Relaxed structures from a DFT study of interstitial H in amorphous InGaZnO4 (cooled at 3 K/ps)

They can include metastable forms and reference structures, such as a clean host or a free molecule. Learned potentials proposed many of the starting structures, and made any amorphous part.

A periodic cell (Ga24HIn24O96Zn24, charge +1), relaxed in HSE06:
169
Lattice="12.854 0 0 0 12.854 0 0 0 12.854" pbc="T T T"
In 3.424 3.902 0.029
O 0.232 7.844 0.153
In 6.095 11.843 0.413
O 12.613 2.359 0.507
O 5.106 2.757 0.68
O 1.825 12.767 0.733
In 11.703 11.621 0.754
O 9.997 12.836 0.784
Ga 11.926 4.033 0.856
Zn 1.375 6.07 0.936
O 7.267 7.023 1.037
O 10.538 9.962 0.96
O 7.832 10.755 0.993
O 10.27 7.179 1.078
Ga 1.668 8.796 1.122
In 3.67 0.929 1.242
Ga 11.642 8.504 1.19
In 5.452 6.052 1.259
O 0.33 10.126 1.295
O 7.863 2.652 1.387
Zn 9.693 1.73 1.517
O 2.48 2.674 1.497
Zn 8.613 4.507 1.592
O 3.393 5.276 1.72
O 10.422 3.604 1.841
In 7.03 8.919 1.793
O 2.874 10.081 1.796
O 0.112 5.068 1.921
O 5.541 0.347 2.003
In 0.792 1.595 2.124
O 4.838 7.859 2.176
O 1.733 7.412 2.388
O 5.752 10.431 2.533
O 12.516 12.62 2.456
In 6.039 2.634 2.605
Zn 9.042 10.899 2.566
In 1.425 11.376 2.628
O 6.063 4.79 2.771
Ga 4.249 9.497 2.824
O 2.37 0.332 3.105
Zn 3.417 6.774 3.097
O 11.852 8.222 3.088
O 8.673 8.929 3.104
Zn 2.954 3.915 3.158
In 10.015 7.022 3.231
O 8.623 5.501 3.279
O 10.274 1.244 3.391
Zn 6.123 12.095 3.559
O 4.214 2.511 3.663
In 0.335 6.251 3.728
O 12.849 2.534 3.8
In 11.046 3.574 3.885
O 8.003 12.119 3.88
Ga 11.394 12.728 3.914
O 10.56 11.018 4.002
Ga 6.968 5.74 4.071
O 11.324 5.582 4.217
Ga 3.539 0.972 4.358
O 6.878 2.099 4.399
O 0.561 10.405 4.393
Ga 11.587 9.46 4.497
O 1.778 4.666 4.599
O 6.695 7.511 4.609
O 3.676 9.38 4.559
In 8.676 1.327 4.681
O 4.54 12.323 4.708
O 3.968 6.314 4.82
Zn 8.297 8.518 4.979
O 10.209 7.948 5.223
Zn 1.848 9.093 5.172
O 1.2 7.327 5.3
Zn 1.102 2.861 5.36
Zn 8.964 11.393 5.404
O 12.212 0.168 5.525
O 9.973 2.949 5.531
O 2.482 1.512 5.745
O 6.744 4.931 5.696
In 4.909 7.978 5.734
Zn 6.357 3.051 5.948
Ga 2.458 6.038 5.907
Ga 4.005 11.212 6.061
O 9.331 0.195 6.247
O 11.753 9.857 6.355
In 0.297 11.427 6.382
Zn 11.237 1.552 6.471
O 8.611 9.815 6.477
O 5.266 9.979 6.536
O 2.287 10.639 6.642
Zn 10.536 6.711 6.698
O 0.114 2.626 7.107
Ga 3.537 1.614 7.229
O 4.959 2.695 7.176
Ga 6.933 5.843 7.244
O 3.491 7.263 7.214
O 11.325 5.112 7.4
O 1.535 5.396 7.423
O 6.327 7.632 7.437
O 4.029 12.652 7.394
O 7.677 2.713 7.545
In 9.56 3.884 7.549
Ga 10.283 9.655 7.461
O 8.714 5.851 7.638
In 6.9 9.839 7.701
Ga 0.063 4.362 7.827
Zn 8.493 0.871 7.856
O 10.309 2.006 8.05
O 7.038 12.021 8.067
O 10.222 8.025 8.291
Zn 1.835 7.011 8.547
O 10.234 11.129 8.512
O 0.552 11.987 8.457
O 2.55 2.287 8.579
O 5.887 5.109 8.597
Ga 5.385 12.45 8.646
In 2.296 10.788 8.849
In 0.75 1.391 8.922
In 6.106 2.978 8.909
In 4.809 6.96 8.869
O 1.854 8.826 9.218
Zn 8.688 7.006 9.285
O 4.368 11.006 9.364
Zn 2.66 4.011 9.536
H 4.732 10.107 9.536
Zn 8.558 11.53 9.547
O 5.214 1.116 9.636
O 0.567 3.946 9.623
O 3.17 5.928 9.721
O 7.456 9.841 9.651
O 8.744 0.682 9.835
O 9.773 3.845 9.797
Ga 10.125 1.99 9.891
O 11.881 1.041 9.988
Zn 11.266 7.824 9.964
In 11.633 11.545 9.995
O 0.166 6.825 10.124
O 6.946 7.025 10.227
O 4.798 8.588 10.292
O 2.134 0.381 10.439
O 11.987 9.55 10.537
Ga 3.777 1.194 10.812
O 6.752 3.481 10.797
O 9.877 6.718 10.858
Ga 0.295 5.195 10.957
Zn 6.444 5.338 10.964
Ga 6.663 8.786 10.956
O 3.469 2.985 11.054
In 0.901 8.664 11.074
Ga 9.958 4.878 11.247
O 9.765 11.498 11.221
O 2.298 10.554 11.255
Zn 3.286 6.524 11.539
Ga 3.877 9.579 11.647
O 10.06 1.893 11.809
O 12.629 12.193 11.837
Ga 9.143 0.256 11.917
Zn 11.993 1.352 11.922
Ga 1.675 12.194 11.893
O 11.677 4.712 11.995
O 1.785 5.237 12.105
O 8.164 8.62 12.063
O 4.876 5.569 12.192
O 4.351 0.152 12.264
O 7.34 0.353 12.267
O 5.536 10.011 12.283
In 6.803 2.309 12.427
O 2.768 8.237 12.381
O 8.646 5.126 12.548
Zn 9.146 10.18 12.475
Ga 8.836 7.02 12.726

A periodic cell (Ga24HIn24O96Zn24, charge +1), relaxed in r2SCAN:
169
Lattice="12.854 0 0 0 12.854 0 0 0 12.854" pbc="T T T"
In 3.384 3.976 0.017
O 0.302 7.854 0.164
In 6.084 11.817 0.439
O 12.629 2.416 0.486
O 1.776 0.038 0.75
O 5.082 2.799 0.689
Ga 11.943 4.092 0.845
In 11.686 11.604 0.778
O 9.988 12.841 0.803
Zn 1.413 6.222 0.924
O 10.572 9.898 0.924
Ga 1.794 8.926 1.007
O 7.895 10.796 0.986
O 7.384 6.864 1.149
O 10.328 7.113 1.078
In 5.498 6.015 1.234
Ga 11.694 8.46 1.193
In 3.67 0.996 1.259
O 0.389 10.178 1.271
O 7.867 2.661 1.411
Zn 9.697 1.748 1.5
O 2.477 2.756 1.539
Zn 8.615 4.521 1.591
O 3.359 5.365 1.719
In 7.082 8.884 1.654
O 10.442 3.618 1.822
O 2.954 10.229 1.759
O 0.171 5.137 1.879
O 5.544 0.39 2.032
In 0.779 1.647 2.125
O 4.929 7.898 2.082
O 1.822 7.657 2.453
O 5.817 10.479 2.464
O 12.503 12.646 2.469
In 6.034 2.63 2.623
Zn 9.016 10.891 2.589
In 1.449 11.451 2.613
Ga 4.317 9.536 2.742
O 5.994 4.78 2.821
O 2.396 0.394 3.121
Zn 3.5 6.826 3.053
O 11.866 8.199 3.093
O 8.666 8.903 3.079
Zn 2.973 3.964 3.167
In 9.984 6.988 3.209
O 8.628 5.406 3.34
O 10.257 1.249 3.399
Zn 6.118 12.12 3.562
O 4.213 2.562 3.732
In 0.305 6.09 3.748
O 12.834 2.551 3.823
In 10.973 3.517 3.895
O 7.99 12.1 3.911
Ga 11.373 12.714 3.919
O 10.533 10.998 3.999
Ga 6.96 5.705 4.093
O 11.263 5.534 4.236
Zn 1.745 8.818 4.298
Ga 3.545 1.013 4.4
O 6.843 2.052 4.424
O 3.639 9.31 4.441
O 0.589 10.404 4.373
Ga 11.508 9.403 4.505
O 1.778 4.619 4.633
O 6.691 7.483 4.608
In 8.652 1.287 4.711
O 3.942 6.297 4.794
O 4.565 12.364 4.768
Zn 8.263 8.525 4.962
O 1.124 7.29 5.226
O 10.185 7.945 5.201
Zn 1.111 2.818 5.38
Zn 8.907 11.345 5.444
O 12.2 0.134 5.534
O 9.941 2.898 5.569
O 6.704 4.91 5.729
In 4.891 7.978 5.674
O 2.458 1.42 5.817
Ga 2.424 6.074 5.897
Zn 6.337 3.029 5.956
Ga 4.122 11.272 6.148
O 9.284 0.141 6.294
O 11.722 9.822 6.348
O 5.328 9.965 6.448
In 0.293 11.344 6.358
Zn 11.232 1.506 6.492
O 8.571 9.77 6.51
Zn 10.531 6.705 6.666
H 2.443 9.583 6.804
O 2.405 10.559 6.759
O 0.094 2.646 7.101
O 4.95 2.625 7.178
O 3.399 7.366 7.153
Ga 3.537 1.541 7.301
Ga 6.923 5.826 7.279
O 11.309 5.119 7.382
O 1.5 5.465 7.418
O 6.265 7.605 7.441
In 9.551 3.875 7.546
Ga 10.255 9.647 7.48
O 7.669 2.694 7.55
O 8.714 5.86 7.626
O 3.979 12.551 7.567
Ga 0.055 4.396 7.82
In 6.848 9.761 7.79
Zn 8.487 0.857 7.892
O 10.309 1.981 8.061
O 6.955 11.918 8.226
O 10.265 8.004 8.29
O 0.545 12.044 8.373
O 10.213 11.134 8.513
O 2.542 2.306 8.596
O 5.849 5.097 8.625
Zn 1.758 7.088 8.569
In 4.707 6.94 8.796
In 0.7 1.451 8.897
In 6.088 2.93 8.917
Ga 5.323 12.302 8.927
In 2.325 11.046 9.059
O 1.894 8.958 9.167
Zn 8.756 7.033 9.278
Zn 2.656 4.034 9.54
O 0.556 3.966 9.616
Zn 8.526 11.49 9.565
O 5.18 1.105 9.692
O 3.099 5.941 9.71
O 7.596 9.666 9.686
O 4.333 10.932 9.691
O 8.723 0.677 9.846
O 9.795 3.853 9.781
Ga 10.105 1.99 9.907
O 11.86 1.049 10.008
Zn 11.297 7.861 9.984
In 11.612 11.573 10.002
O 0.202 6.875 10.083
O 7.121 6.961 10.292
O 2.113 0.335 10.394
O 4.823 8.255 10.461
O 11.997 9.582 10.556
Ga 3.735 1.201 10.847
O 6.762 3.462 10.785
Zn 6.44 5.319 10.892
O 9.933 6.753 10.901
Ga 0.36 5.25 10.951
Ga 6.674 8.691 10.989
O 3.391 2.98 11.074
In 0.963 8.725 11.051
Ga 10.009 4.887 11.228
O 9.737 11.488 11.223
Ga 3.998 9.786 11.281
O 2.203 10.618 11.301
Zn 3.446 6.702 11.494
O 10.026 1.897 11.83
Ga 9.115 0.243 11.943
Zn 11.966 1.372 11.95
Ga 1.625 12.249 11.938
O 12.587 12.239 11.859
O 11.728 4.756 11.977
O 1.831 5.34 12.101
O 4.894 5.542 12.166
O 5.601 10.027 12.198
O 4.299 0.146 12.292
O 7.31 0.352 12.279
O 2.82 8.384 12.299
O 8.084 8.59 12.264
In 6.798 2.323 12.443
O 8.709 5.065 12.538
Zn 9.162 10.148 12.461
Ga 8.879 6.957 12.725

A periodic cell (Ga24HIn24O96Zn24, charge +1), relaxed in HSE06:
169
Lattice="12.854 0 0 0 12.854 0 0 0 12.854" pbc="T T T"
In 3.378 3.984 0.041
O 0.288 7.893 0.16
In 6.085 11.817 0.415
O 12.636 2.407 0.494
O 1.788 0.034 0.746
O 5.08 2.797 0.702
In 11.693 11.622 0.789
O 9.991 12.841 0.787
Ga 11.947 4.075 0.851
Zn 1.372 6.257 0.924
O 10.584 9.926 0.924
Ga 1.795 8.95 0.996
O 7.869 10.785 0.999
O 7.359 6.896 1.123
O 10.318 7.145 1.084
Ga 11.686 8.482 1.201
In 3.674 0.994 1.252
In 5.497 6.017 1.25
O 0.4 10.206 1.267
O 7.858 2.66 1.392
Zn 9.681 1.737 1.504
O 2.486 2.74 1.541
Zn 8.623 4.514 1.588
O 3.385 5.34 1.747
In 7.078 8.881 1.684
O 10.447 3.602 1.827
O 2.95 10.233 1.778
O 0.173 5.128 1.879
O 5.539 0.364 2.006
In 0.789 1.646 2.126
O 4.922 7.885 2.079
O 1.83 7.661 2.411
O 5.809 10.443 2.481
O 12.506 12.654 2.474
In 6.046 2.632 2.62
Zn 8.996 10.893 2.604
In 1.449 11.457 2.616
Ga 4.305 9.514 2.745
O 6.03 4.777 2.811
O 2.389 0.392 3.12
Zn 3.489 6.827 3.058
O 11.846 8.234 3.093
O 8.662 8.91 3.089
Zn 3.016 3.949 3.177
In 10.012 6.989 3.211
O 8.633 5.443 3.318
O 10.244 1.237 3.406
Zn 6.109 12.096 3.539
O 4.238 2.529 3.719
O 12.829 2.552 3.816
In 0.327 5.971 3.78
In 10.962 3.492 3.892
O 7.978 12.104 3.922
Ga 11.376 12.716 3.922
O 10.528 11.01 4.009
Ga 6.974 5.708 4.093
O 11.266 5.504 4.205
Zn 1.706 8.788 4.256
Ga 3.549 0.996 4.391
O 6.876 2.093 4.415
O 3.619 9.23 4.423
O 0.601 10.41 4.373
Ga 11.48 9.408 4.506
O 1.798 4.577 4.647
O 6.685 7.477 4.617
In 8.649 1.28 4.715
O 3.94 6.273 4.798
O 4.56 12.347 4.755
Zn 8.263 8.513 4.964
O 1.13 7.238 5.182
O 10.184 7.93 5.202
Zn 1.105 2.786 5.387
O 12.192 0.126 5.539
Zn 8.904 11.355 5.451
O 9.942 2.893 5.566
O 6.73 4.921 5.732
In 4.881 7.961 5.67
O 2.488 1.428 5.814
Ga 2.433 6.062 5.903
Zn 6.348 3.043 5.961
Ga 4.147 11.297 6.169
O 9.263 0.151 6.3
O 11.716 9.831 6.34
In 0.296 11.339 6.34
O 5.318 9.956 6.441
Zn 11.229 1.514 6.495
O 8.571 9.773 6.512
Zn 10.521 6.708 6.698
O 2.425 10.579 6.742
H 2.474 9.609 6.758
O 0.101 2.635 7.121
O 4.962 2.645 7.189
O 3.407 7.346 7.152
Ga 3.55 1.563 7.304
Ga 6.925 5.832 7.285
O 11.311 5.102 7.372
O 1.485 5.466 7.41
O 6.254 7.601 7.44
Ga 10.255 9.652 7.48
O 7.672 2.712 7.57
In 9.556 3.879 7.559
O 8.712 5.856 7.644
O 4.014 12.583 7.551
Ga 0.056 4.387 7.833
In 6.839 9.761 7.773
Zn 8.494 0.882 7.901
O 10.307 1.997 8.064
O 6.938 11.902 8.246
O 10.269 8.013 8.291
O 0.584 12.044 8.338
O 10.221 11.13 8.52
O 2.537 2.299 8.6
O 5.847 5.104 8.624
Zn 1.762 7.076 8.575
In 4.705 6.936 8.794
In 0.718 1.405 8.882
In 6.092 2.945 8.923
Ga 5.311 12.315 8.934
In 2.306 11.013 9.046
O 1.888 8.951 9.167
Zn 8.752 7.032 9.295
O 0.558 3.998 9.628
Zn 2.64 4.029 9.566
Zn 8.519 11.477 9.556
O 5.165 1.122 9.688
O 3.105 5.945 9.714
O 7.586 9.645 9.656
O 4.302 10.945 9.667
O 8.741 0.675 9.846
O 9.811 3.854 9.797
Ga 10.121 1.991 9.906
O 11.876 1.029 9.987
Zn 11.301 7.869 9.985
In 11.583 11.573 10.026
O 0.205 6.888 10.103
O 7.114 6.951 10.306
O 2.099 0.357 10.412
O 4.826 8.261 10.446
O 12.014 9.597 10.533
Ga 3.72 1.22 10.847
O 6.735 3.455 10.8
Zn 6.422 5.317 10.916
O 9.942 6.755 10.898
Ga 0.364 5.266 10.968
In 0.96 8.735 11.045
Ga 6.677 8.689 10.976
O 3.377 2.993 11.101
Ga 10.02 4.899 11.237
O 9.716 11.484 11.22
Ga 3.995 9.791 11.255
O 2.198 10.629 11.283
Zn 3.445 6.706 11.5
O 10.051 1.884 11.816
Ga 9.117 0.249 11.927
Zn 11.977 1.371 11.941
O 12.579 12.24 11.866
Ga 1.617 12.251 11.936
O 11.735 4.76 11.992
O 1.832 5.358 12.122
O 4.885 5.548 12.194
O 8.093 8.6 12.237
O 5.592 10.056 12.163
O 4.309 0.177 12.285
O 7.315 0.356 12.276
O 2.806 8.403 12.281
In 6.765 2.307 12.445
O 8.726 5.089 12.547
Zn 9.154 10.159 12.487
Ga 8.874 6.976 12.73

A periodic cell (Ga24HIn24O96Zn24, charge -1), relaxed in r2SCAN:
169
Lattice="12.854 0 0 0 12.854 0 0 0 12.854" pbc="T T T"
In 3.54 3.928 0.013
O 0.304 7.846 0.116
O 10.427 0.348 0.394
In 6.133 11.88 0.411
O 12.621 2.449 0.564
O 5.268 2.784 0.616
In 11.819 11.615 0.654
O 1.747 12.803 0.701
Ga 11.966 4.133 0.902
Zn 1.455 6.152 0.876
O 10.611 9.997 0.946
Ga 1.827 8.86 1.033
O 7.976 10.91 1.04
O 7.384 6.939 1.109
O 10.353 7.205 1.081
In 3.662 0.917 1.213
Ga 11.744 8.536 1.173
In 5.54 6.022 1.263
O 0.405 10.117 1.251
Zn 9.777 1.819 1.501
O 2.54 2.697 1.484
O 7.962 2.674 1.543
In 7.094 8.951 1.592
Zn 8.641 4.562 1.7
O 3.471 5.29 1.729
O 2.949 10.174 1.81
O 10.481 3.699 1.905
O 0.196 5.169 1.911
O 5.531 0.367 2.026
In 0.815 1.619 2.128
O 4.936 7.892 2.131
O 1.817 7.489 2.338
O 12.516 12.613 2.428
O 5.843 10.477 2.465
In 6.05 2.595 2.593
In 1.44 11.387 2.641
Zn 9.026 10.85 2.695
O 6.139 4.762 2.803
Ga 4.342 9.535 2.779
Zn 3.479 6.828 3.043
O 2.405 0.36 3.089
O 11.909 8.257 3.085
O 8.65 8.906 3.077
Zn 2.97 3.961 3.167
In 10.037 7.085 3.215
O 10.237 1.19 3.339
O 8.677 5.535 3.388
Zn 6.152 12.136 3.573
O 4.221 2.566 3.71
In 0.371 6.331 3.686
O 0.002 2.576 3.799
Ga 11.391 12.721 3.889
In 11.057 3.632 3.968
O 10.556 11.007 4.034
O 8.008 12.088 3.98
Ga 6.995 5.713 4.135
O 11.364 5.663 4.273
Ga 3.557 1.009 4.371
O 6.799 1.945 4.425
O 0.579 10.428 4.391
O 3.741 9.407 4.514
Ga 11.652 9.495 4.523
O 1.785 4.668 4.605
In 8.696 1.354 4.715
O 6.737 7.48 4.689
O 4.572 12.36 4.727
O 3.992 6.315 4.756
Zn 8.297 8.548 4.974
Zn 1.895 9.135 5.134
O 10.25 8.045 5.22
O 1.228 7.38 5.267
O 12.267 0.176 5.439
Zn 1.082 2.811 5.393
O 9.677 3.137 5.386
Zn 8.959 11.39 5.514
O 6.652 4.895 5.745
In 4.925 7.982 5.702
O 2.463 1.425 5.778
Zn 6.305 2.994 5.923
Ga 2.465 6.057 5.863
Ga 4.037 11.22 6.048
O 9.384 0.2 6.31
O 11.806 9.886 6.394
O 8.579 9.777 6.514
O 5.274 9.973 6.549
In 0.338 11.496 6.477
Zn 10.621 6.703 6.569
O 2.308 10.617 6.575
Zn 11.379 1.065 6.916
O 0.09 2.661 7.099
O 3.457 7.274 7.12
O 4.903 2.637 7.159
Ga 3.506 1.505 7.293
O 11.319 5.118 7.313
Ga 6.898 5.844 7.282
In 9.53 3.895 7.394
O 1.509 5.424 7.375
Ga 10.294 9.575 7.438
O 7.627 2.68 7.537
O 8.702 5.872 7.548
O 6.275 7.629 7.497
O 4.013 12.533 7.5
Ga 0.048 4.38 7.778
In 6.857 9.783 7.802
Zn 8.452 0.88 7.881
O 10.269 2.073 8.046
O 7.014 11.964 8.2
O 12.588 12.713 8.169
O 10.334 7.939 8.267
O 10.177 11.03 8.51
O 2.529 2.311 8.573
O 5.837 5.14 8.645
Zn 1.751 6.88 8.623
In 4.663 6.999 8.817
In 2.56 10.552 8.819
Ga 5.328 12.285 8.841
In 6.035 2.942 8.898
H 0.87 10.963 8.857
In 0.64 1.611 9.088
Zn 8.851 6.902 9.254
O 2.288 8.56 9.381
Zn 2.729 3.985 9.519
O 5.186 1.069 9.647
O 0.583 3.963 9.59
O 4.465 10.814 9.607
Zn 8.557 11.469 9.551
O 9.773 4.043 9.705
O 3.167 5.846 9.737
O 7.597 9.703 9.695
O 8.815 0.679 9.815
Ga 10.031 2.195 9.912
In 11.668 11.526 9.884
Zn 11.329 7.819 9.994
O 0.216 6.812 10.097
O 11.749 1.481 10.268
O 7.268 6.945 10.347
O 2.079 0.484 10.44
O 4.936 8.214 10.54
O 12.075 9.529 10.488
O 6.743 3.5 10.73
Ga 3.769 1.193 10.831
Zn 6.399 5.35 10.824
O 3.506 2.986 11.048
Ga 0.367 5.188 10.971
O 9.972 6.751 10.955
Ga 6.767 8.667 10.987
In 1.026 8.694 11.07
O 9.776 11.524 11.195
Ga 9.993 4.864 11.287
Ga 4.069 9.736 11.342
O 2.333 10.553 11.301
Zn 3.444 6.652 11.51
O 12.662 12.17 11.679
Ga 9.12 0.352 11.764
O 9.441 2.266 11.809
Ga 1.698 12.204 11.837
O 11.732 4.717 12.001
Zn 11.851 1.361 12.124
O 1.863 5.255 12.094
O 4.941 5.562 12.181
O 4.279 0.07 12.254
O 7.362 0.401 12.303
O 8.151 8.67 12.287
O 5.663 10.036 12.258
In 7.173 2.485 12.423
O 2.885 8.318 12.367
Zn 9.197 10.251 12.484
O 8.732 5.085 12.626
Ga 8.911 6.995 12.721

A periodic cell (Ga24HIn24O96Zn24, charge -1), relaxed in HSE06:
169
Lattice="12.854 0 0 0 12.854 0 0 0 12.854" pbc="T T T"
In 3.504 3.938 0.044
O 0.276 7.887 0.104
O 10.386 0.319 0.426
In 6.128 11.881 0.39
O 12.613 2.453 0.573
In 11.834 11.652 0.645
O 5.227 2.779 0.652
O 1.757 12.792 0.695
Zn 1.337 6.215 0.823
Ga 11.952 4.125 0.914
O 10.622 10.044 0.943
Ga 1.824 8.875 1.033
O 7.948 10.908 1.035
O 7.356 6.966 1.074
O 10.343 7.248 1.084
In 3.654 0.91 1.215
Ga 11.733 8.578 1.184
In 5.538 6.022 1.278
O 0.405 10.131 1.257
Zn 9.738 1.792 1.535
O 2.528 2.678 1.492
O 7.934 2.67 1.501
In 7.103 8.954 1.595
Zn 8.639 4.556 1.691
O 3.511 5.257 1.757
O 2.936 10.162 1.846
O 10.469 3.678 1.916
O 0.171 5.18 1.905
O 5.526 0.35 2.008
In 0.807 1.614 2.119
O 4.912 7.872 2.131
O 1.798 7.477 2.312
O 12.518 12.619 2.43
O 5.838 10.443 2.464
In 6.046 2.601 2.609
In 1.432 11.389 2.642
Zn 9.013 10.859 2.695
O 6.18 4.761 2.794
Ga 4.339 9.51 2.785
Zn 3.455 6.811 3.032
O 2.396 0.353 3.086
O 11.9 8.275 3.085
O 8.646 8.913 3.073
Zn 2.984 3.948 3.181
In 10.052 7.093 3.211
O 10.223 1.169 3.356
O 8.682 5.565 3.366
Zn 6.143 12.11 3.549
O 4.228 2.539 3.706
In 0.382 6.316 3.683
O 12.849 2.572 3.792
Ga 11.395 12.715 3.892
In 11.066 3.64 3.966
O 10.555 11.011 4.039
O 7.996 12.089 3.978
Ga 7.012 5.718 4.137
O 11.376 5.662 4.239
Ga 3.552 0.988 4.364
O 6.83 1.982 4.423
O 0.578 10.429 4.391
O 3.752 9.373 4.518
Ga 11.647 9.502 4.521
O 1.782 4.667 4.602
In 8.704 1.363 4.732
O 6.734 7.476 4.698
O 4.564 12.341 4.716
O 3.975 6.316 4.758
Zn 8.299 8.544 4.968
Zn 1.901 9.139 5.117
O 1.234 7.376 5.247
O 10.246 8.033 5.214
O 12.275 0.155 5.44
Zn 1.083 2.805 5.388
O 9.689 3.148 5.376
Zn 8.953 11.397 5.505
O 6.664 4.906 5.746
In 4.922 7.964 5.706
O 2.493 1.448 5.776
Zn 6.313 3.006 5.935
Ga 2.46 6.059 5.864
Ga 4.049 11.225 6.061
O 9.373 0.203 6.307
O 11.8 9.885 6.391
O 8.578 9.782 6.512
In 0.336 11.48 6.478
Zn 10.612 6.71 6.595
O 5.267 9.96 6.557
O 2.314 10.631 6.57
Zn 11.422 1.069 6.922
O 0.112 2.655 7.109
O 3.474 7.255 7.131
O 4.925 2.645 7.187
Ga 3.523 1.522 7.295
O 11.33 5.106 7.298
Ga 6.904 5.838 7.291
In 9.546 3.896 7.386
O 1.501 5.43 7.369
Ga 10.291 9.581 7.439
O 7.642 2.689 7.544
O 6.274 7.616 7.5
O 4.044 12.556 7.481
O 8.705 5.857 7.559
Ga 0.057 4.371 7.783
In 6.854 9.782 7.789
Zn 8.47 0.89 7.882
O 10.284 2.078 8.021
O 7.006 11.952 8.218
O 12.605 12.692 8.168
O 10.329 7.945 8.26
O 10.181 11.029 8.514
O 2.539 2.297 8.586
Zn 1.764 6.864 8.642
O 5.857 5.128 8.661
In 4.677 6.982 8.819
In 2.561 10.524 8.803
H 0.902 11.004 8.847
Ga 5.322 12.291 8.844
In 6.069 2.937 8.911
In 0.668 1.578 9.098
Zn 8.848 6.895 9.263
O 2.284 8.56 9.385
Zn 8.552 11.46 9.544
O 0.594 3.972 9.592
Zn 2.728 3.972 9.553
O 4.446 10.822 9.591
O 5.186 1.075 9.654
O 9.791 4.035 9.704
O 3.187 5.841 9.745
O 7.583 9.685 9.672
O 8.824 0.706 9.81
Ga 10.078 2.191 9.879
In 11.659 11.519 9.89
Zn 11.34 7.808 9.981
O 0.227 6.81 10.11
O 11.792 1.469 10.254
O 7.263 6.934 10.362
O 12.092 9.523 10.435
O 2.09 0.486 10.458
O 4.934 8.212 10.533
Ga 3.77 1.199 10.841
O 6.768 3.48 10.754
Zn 6.397 5.337 10.852
O 9.98 6.745 10.945
Ga 0.365 5.185 10.972
Ga 6.769 8.662 10.978
O 3.506 2.987 11.086
In 1.025 8.713 11.062
O 9.753 11.534 11.183
Ga 9.998 4.863 11.285
Ga 4.066 9.74 11.321
O 2.337 10.553 11.31
Zn 3.457 6.654 11.519
Ga 9.122 0.366 11.747
O 12.656 12.116 11.663
O 9.61 2.237 11.792
Ga 1.668 12.199 11.829
O 11.735 4.715 12.008
Zn 11.666 1.505 12.131
O 1.855 5.264 12.106
O 4.938 5.549 12.205
O 5.653 10.058 12.23
O 4.316 0.104 12.265
O 7.37 0.413 12.295
O 8.161 8.68 12.265
In 7.052 2.445 12.449
O 2.861 8.317 12.362
Zn 9.196 10.267 12.496
O 8.755 5.106 12.63
Ga 8.915 7.01 12.715
